Relaxed structures from a DFT study of cyclo[CH2CH2CH2CH2CH2CH] adsorbed on Ni(111)

They can include metastable forms and reference structures, such as a clean host or a free molecule. Learned potentials proposed many of the starting structures, and made any amorphous part.

A slab (C6H11Ni64, net moment 39.1 μB), relaxed in rev-vdW-DF2 with the first 32 atoms held:
81
Lattice="9.8909 0 0 -4.9455 8.5658 0 0 0 25" pbc="T T F"
Ni 0 0 6
Ni 2.473 0 6
Ni 4.946 0 6
Ni 7.418 0 6
Ni -1.236 2.141 6
Ni 1.236 2.141 6
Ni 3.709 2.141 6
Ni 6.182 2.141 6
Ni -2.473 4.283 6
Ni 0 4.283 6
Ni 2.473 4.283 6
Ni 4.946 4.283 6
Ni -3.709 6.424 6
Ni -1.236 6.424 6
Ni 1.236 6.424 6
Ni 3.709 6.424 6
Ni 0 1.428 8.019
Ni 2.473 1.428 8.019
Ni 4.946 1.428 8.019
Ni 7.418 1.428 8.019
Ni -1.236 3.569 8.019
Ni 1.236 3.569 8.019
Ni 3.709 3.569 8.019
Ni 6.182 3.569 8.019
Ni -2.473 5.71 8.019
Ni 0 5.71 8.019
Ni 2.473 5.71 8.019
Ni 4.946 5.71 8.019
Ni -3.709 7.852 8.019
Ni -1.236 7.852 8.019
Ni 1.236 7.852 8.019
Ni 3.709 7.852 8.019
Ni 1.242 0.71 10.028
Ni 3.715 0.718 10.032
Ni 6.185 0.716 10.031
Ni 8.658 0.711 10.03
Ni 0.004 2.855 10.028
Ni 2.479 2.854 10.029
Ni 7.421 2.854 10.024
Ni -1.235 4.996 10.027
Ni 1.247 4.993 10.031
Ni 6.171 4.986 10.047
Ni -2.469 7.133 10.027
Ni 0.004 7.137 10.025
Ni 2.48 7.133 10.03
Ni 4.949 7.134 10.025
Ni 4.949 2.869 10.056
Ni 3.726 4.986 10.056
Ni 0.003 0.001 12.027
Ni 7.423 -0.001 12.03
Ni -1.23 2.138 12.027
Ni 1.229 2.133 12.019
Ni 3.707 2.134 12.031
Ni 6.193 2.139 12.022
Ni -2.458 4.283 12.01
Ni -0.001 4.28 12.023
Ni 2.466 4.277 12.031
Ni -3.699 6.43 12.011
Ni -1.228 6.426 12.026
Ni 1.234 6.428 12.02
Ni 3.712 6.429 12.024
Ni -2.472 8.561 12.026
Ni 0.006 8.558 12.021
Ni 4.955 4.287 12.243
H 3.7 1.972 14.11
H 2.3 4.246 14.095
C 5.161 4.438 14.222
H 6.103 5.018 14.259
H 6.133 2.483 14.397
H 3.855 6.191 14.374
C 5.369 3.094 14.919
C 4.053 5.237 14.905
C 4.083 2.298 15.112
C 2.76 4.452 15.098
H 2.011 5.059 15.632
H 4.284 1.362 15.657
H 2.054 2.539 15.847
C 2.993 3.116 15.802
H 5.8 3.31 15.922
H 4.433 5.532 15.908
H 3.296 3.309 16.848

A slab (C6H11Ni64, net moment 39.2 μB), relaxed in rev-vdW-DF2 with the first 32 atoms held:
81
Lattice="9.8909 0 0 -4.9455 8.5658 0 0 0 25" pbc="T T F"
Ni 0 0 6
Ni 2.473 0 6
Ni 4.946 0 6
Ni 7.418 0 6
Ni -1.236 2.141 6
Ni 1.236 2.141 6
Ni 3.709 2.141 6
Ni 6.182 2.141 6
Ni -2.473 4.283 6
Ni 0 4.283 6
Ni 2.473 4.283 6
Ni 4.946 4.283 6
Ni -3.709 6.424 6
Ni -1.236 6.424 6
Ni 1.236 6.424 6
Ni 3.709 6.424 6
Ni 0 1.428 8.019
Ni 2.473 1.428 8.019
Ni 4.946 1.428 8.019
Ni 7.418 1.428 8.019
Ni -1.236 3.569 8.019
Ni 1.236 3.569 8.019
Ni 3.709 3.569 8.019
Ni 6.182 3.569 8.019
Ni -2.473 5.71 8.019
Ni 0 5.71 8.019
Ni 2.473 5.71 8.019
Ni 4.946 5.71 8.019
Ni -3.709 7.852 8.019
Ni -1.236 7.852 8.019
Ni 1.236 7.852 8.019
Ni 3.709 7.852 8.019
Ni 3.71 0.71 10.026
Ni 6.184 0.711 10.03
Ni 8.659 0.71 10.022
Ni 2.468 2.848 10.039
Ni 0.009 2.853 10.045
Ni 4.947 2.856 10.026
Ni 7.423 2.853 10.029
Ni 1.235 4.99 10.04
Ni 3.71 4.992 10.026
Ni 6.19 4.998 10.024
Ni -2.468 7.139 10.033
Ni 0.002 7.134 10.029
Ni 2.478 7.132 10.025
Ni 4.954 7.139 10.024
Ni 1.242 0.732 10.052
Ni -1.219 4.988 10.054
Ni 2.472 0.01 12.03
Ni 3.723 2.127 12.012
Ni 6.174 2.136 12.027
Ni 8.621 2.114 12.013
Ni 2.518 4.294 12.014
Ni 4.961 4.283 12.019
Ni 7.401 4.287 12.02
Ni -3.704 6.426 12.029
Ni -1.236 6.429 12.03
Ni 1.241 6.44 12.016
Ni 3.719 6.431 12.024
Ni -4.938 8.552 12.012
Ni -0.001 8.562 12.031
Ni 2.468 8.554 12.021
Ni -0.002 4.271 12.1
Ni 1.215 2.172 12.154
H 0.094 4.136 13.838
C 0.682 3.136 13.858
H 8.721 1.973 14.139
H 2.606 4.19 14.098
C -0.223 2.205 14.68
C 1.948 3.48 14.655
H 0.288 1.237 14.83
H 2.546 2.564 14.807
H 1.091 5.081 15.83
H -1.183 3.742 15.861
C -0.579 2.833 16.038
C 1.596 4.114 16.011
H -1.211 2.135 16.61
H 2.524 4.336 16.563
C 0.681 3.197 16.825
H 1.229 2.273 17.082
H 0.409 3.68 17.777

A slab (C6H11Ni64, net moment 39.2 μB), relaxed in rev-vdW-DF2 with the first 32 atoms held:
81
Lattice="9.8909 0 0 -4.9455 8.5658 0 0 0 25" pbc="T T F"
Ni 0 0 6
Ni 2.473 0 6
Ni 4.946 0 6
Ni 7.418 0 6
Ni -1.236 2.141 6
Ni 1.236 2.141 6
Ni 3.709 2.141 6
Ni 6.182 2.141 6
Ni -2.473 4.283 6
Ni 0 4.283 6
Ni 2.473 4.283 6
Ni 4.946 4.283 6
Ni -3.709 6.424 6
Ni -1.236 6.424 6
Ni 1.236 6.424 6
Ni 3.709 6.424 6
Ni 0 1.428 8.019
Ni 2.473 1.428 8.019
Ni 4.946 1.428 8.019
Ni 7.418 1.428 8.019
Ni -1.236 3.569 8.019
Ni 1.236 3.569 8.019
Ni 3.709 3.569 8.019
Ni 6.182 3.569 8.019
Ni -2.473 5.71 8.019
Ni 0 5.71 8.019
Ni 2.473 5.71 8.019
Ni 4.946 5.71 8.019
Ni -3.709 7.852 8.019
Ni -1.236 7.852 8.019
Ni 1.236 7.852 8.019
Ni 3.709 7.852 8.019
Ni 1.245 0.716 10.024
Ni 3.713 0.715 10.032
Ni 6.183 0.71 10.028
Ni 8.66 0.708 10.025
Ni 0.004 2.852 10.022
Ni 4.947 2.853 10.024
Ni 7.42 2.853 10.03
Ni -1.232 4.995 10.028
Ni 1.245 4.994 10.047
Ni 3.703 4.989 10.041
Ni 6.182 4.997 10.028
Ni -2.465 7.14 10.024
Ni 2.471 7.132 10.039
Ni 4.946 7.134 10.026
Ni 2.477 2.876 10.051
Ni 0.018 7.13 10.055
Ni 0.01 0.007 12.023
Ni 2.477 0.001 12.028
Ni 4.945 0.006 12.031
Ni 7.423 0.016 12.015
Ni 1.244 2.131 12.012
Ni 6.182 2.138 12.028
Ni 8.651 2.131 12.022
Ni 3.708 2.151 12.023
Ni -0.034 4.256 12.012
Ni 4.957 4.269 12.015
Ni 7.411 4.278 12.027
Ni -3.694 6.426 12.02
Ni -1.254 6.428 12.021
Ni 3.754 6.438 12.014
Ni 1.233 6.413 12.1
Ni 2.449 4.322 12.167
H 1.329 6.284 13.825
C 1.927 5.294 13.888
H 3.864 6.335 14.12
H 0.11 4.078 14.189
H 4.354 3.894 14.349
H 2.041 2.504 14.39
C 1.029 4.38 14.74
C 3.178 5.671 14.698
C 3.94 4.453 15.216
C 1.765 3.144 15.255
H 0.665 4.972 15.607
H 2.852 6.29 15.562
H 4.804 4.778 15.818
H 1.091 2.542 15.887
C 3.032 3.525 16.028
H 3.584 2.617 16.32
H 2.742 4.035 16.965

A slab (C6H11Ni64, net moment 39.1 μB), relaxed in rev-vdW-DF2 with the first 32 atoms held:
81
Lattice="9.8909 0 0 -4.9455 8.5658 0 0 0 25" pbc="T T F"
Ni 0 0 6
Ni 2.473 0 6
Ni 4.946 0 6
Ni 7.418 0 6
Ni -1.236 2.141 6
Ni 1.236 2.141 6
Ni 3.709 2.141 6
Ni 6.182 2.141 6
Ni -2.473 4.283 6
Ni 0 4.283 6
Ni 2.473 4.283 6
Ni 4.946 4.283 6
Ni -3.709 6.424 6
Ni -1.236 6.424 6
Ni 1.236 6.424 6
Ni 3.709 6.424 6
Ni 0 1.428 8.019
Ni 2.473 1.428 8.019
Ni 4.946 1.428 8.019
Ni 7.418 1.428 8.019
Ni -1.236 3.569 8.019
Ni 1.236 3.569 8.019
Ni 3.709 3.569 8.019
Ni 6.182 3.569 8.019
Ni -2.473 5.71 8.019
Ni 0 5.71 8.019
Ni 2.473 5.71 8.019
Ni 4.946 5.71 8.019
Ni -3.709 7.852 8.019
Ni -1.236 7.852 8.019
Ni 1.236 7.852 8.019
Ni 3.709 7.852 8.019
Ni 1.244 0.71 10.028
Ni 3.714 0.716 10.032
Ni 6.182 0.715 10.024
Ni 8.659 0.708 10.026
Ni 0.007 2.853 10.029
Ni 2.481 2.853 10.024
Ni 7.423 2.851 10.022
Ni -1.232 4.995 10.029
Ni 1.245 4.996 10.027
Ni 3.725 4.989 10.042
Ni 6.183 4.994 10.047
Ni 0.001 7.139 10.024
Ni 2.48 7.135 10.024
Ni 4.956 7.133 10.039
Ni 4.952 2.875 10.051
Ni -2.482 7.129 10.055
Ni 0.005 0.016 12.017
Ni 2.482 0.007 12.031
Ni 4.949 0.001 12.028
Ni 7.418 0.006 12.023
Ni -1.221 2.131 12.022
Ni 1.247 2.138 12.028
Ni 6.184 2.129 12.014
Ni 3.721 2.152 12.023
Ni -2.427 4.255 12.014
Ni 0.019 4.277 12.027
Ni 2.473 4.271 12.015
Ni -1.209 6.428 12.021
Ni 1.231 6.426 12.021
Ni 3.673 6.44 12.012
Ni -3.698 6.414 12.1
Ni 4.983 4.322 12.168
H 6.109 6.28 13.824
C 5.531 5.278 13.888
H 3.58 6.282 14.148
H 7.375 4.092 14.161
H 5.472 2.483 14.378
H 3.138 3.83 14.372
C 6.455 4.376 14.723
C 4.283 5.629 14.716
C 5.749 3.124 15.243
C 3.551 4.393 15.236
H 6.821 4.97 15.588
H 4.61 6.247 15.58
H 2.688 4.699 15.85
H 6.442 2.532 15.861
C 4.486 3.479 16.033
H 3.955 2.56 16.33
H 4.779 3.991 16.969

A slab (C6H11Ni64, net moment 39 μB), relaxed in rev-vdW-DF2 with the first 32 atoms held:
81
Lattice="9.8909 0 0 -4.9455 8.5658 0 0 0 25" pbc="T T F"
Ni 0 0 6
Ni 2.473 0 6
Ni 4.946 0 6
Ni 7.418 0 6
Ni -1.236 2.141 6
Ni 1.236 2.141 6
Ni 3.709 2.141 6
Ni 6.182 2.141 6
Ni -2.473 4.283 6
Ni 0 4.283 6
Ni 2.473 4.283 6
Ni 4.946 4.283 6
Ni -3.709 6.424 6
Ni -1.236 6.424 6
Ni 1.236 6.424 6
Ni 3.709 6.424 6
Ni 0 1.428 8.019
Ni 2.473 1.428 8.019
Ni 4.946 1.428 8.019
Ni 7.418 1.428 8.019
Ni -1.236 3.569 8.019
Ni 1.236 3.569 8.019
Ni 3.709 3.569 8.019
Ni 6.182 3.569 8.019
Ni -2.473 5.71 8.019
Ni 0 5.71 8.019
Ni 2.473 5.71 8.019
Ni 4.946 5.71 8.019
Ni -3.709 7.852 8.019
Ni -1.236 7.852 8.019
Ni 1.236 7.852 8.019
Ni 3.709 7.852 8.019
Ni 1.24 0.713 10.031
Ni 3.714 0.712 10.027
Ni 6.185 0.725 10.048
Ni 8.656 0.712 10.028
Ni 4.961 2.846 10.049
Ni 7.41 2.846 10.046
Ni 0.001 2.853 10.029
Ni 2.48 2.853 10.029
Ni -1.234 4.992 10.03
Ni 1.239 4.994 10.026
Ni 3.715 4.991 10.03
Ni 6.185 4.992 10.028
Ni -2.468 7.135 10.031
Ni 0.005 7.139 10.03
Ni 2.475 7.139 10.031
Ni 4.949 7.135 10.032
Ni -1.226 2.141 12.017
Ni 1.238 2.139 12.029
Ni 3.702 2.135 12.02
Ni -2.465 4.285 12.016
Ni 0.005 4.282 12.028
Ni 2.469 4.283 12.022
Ni 4.947 4.287 12.023
Ni -3.705 6.425 12.029
Ni -1.235 6.421 12.031
Ni 1.238 6.416 12.022
Ni 3.713 6.422 12.028
Ni -4.939 8.562 12.029
Ni -2.475 8.56 12.028
Ni -0.005 8.558 12.019
Ni 2.481 8.559 12.023
Ni 6.184 2.137 12.21
C 6.207 2.148 14.187
H 7.168 0.194 14.377
H 7.149 2.692 14.395
H 4.996 3.958 14.372
H 5.393 0.158 14.503
H 4.076 2.439 14.5
C 6.293 0.746 14.778
C 5.035 2.926 14.776
C 6.392 0.804 16.317
C 5.133 2.985 16.314
H 7.342 1.295 16.596
H 6.033 3.562 16.593
H 4.278 1.038 16.697
H 4.263 3.533 16.713
H 1.485 8.343 16.718
C 5.217 1.58 16.91
H 5.309 1.635 18.007
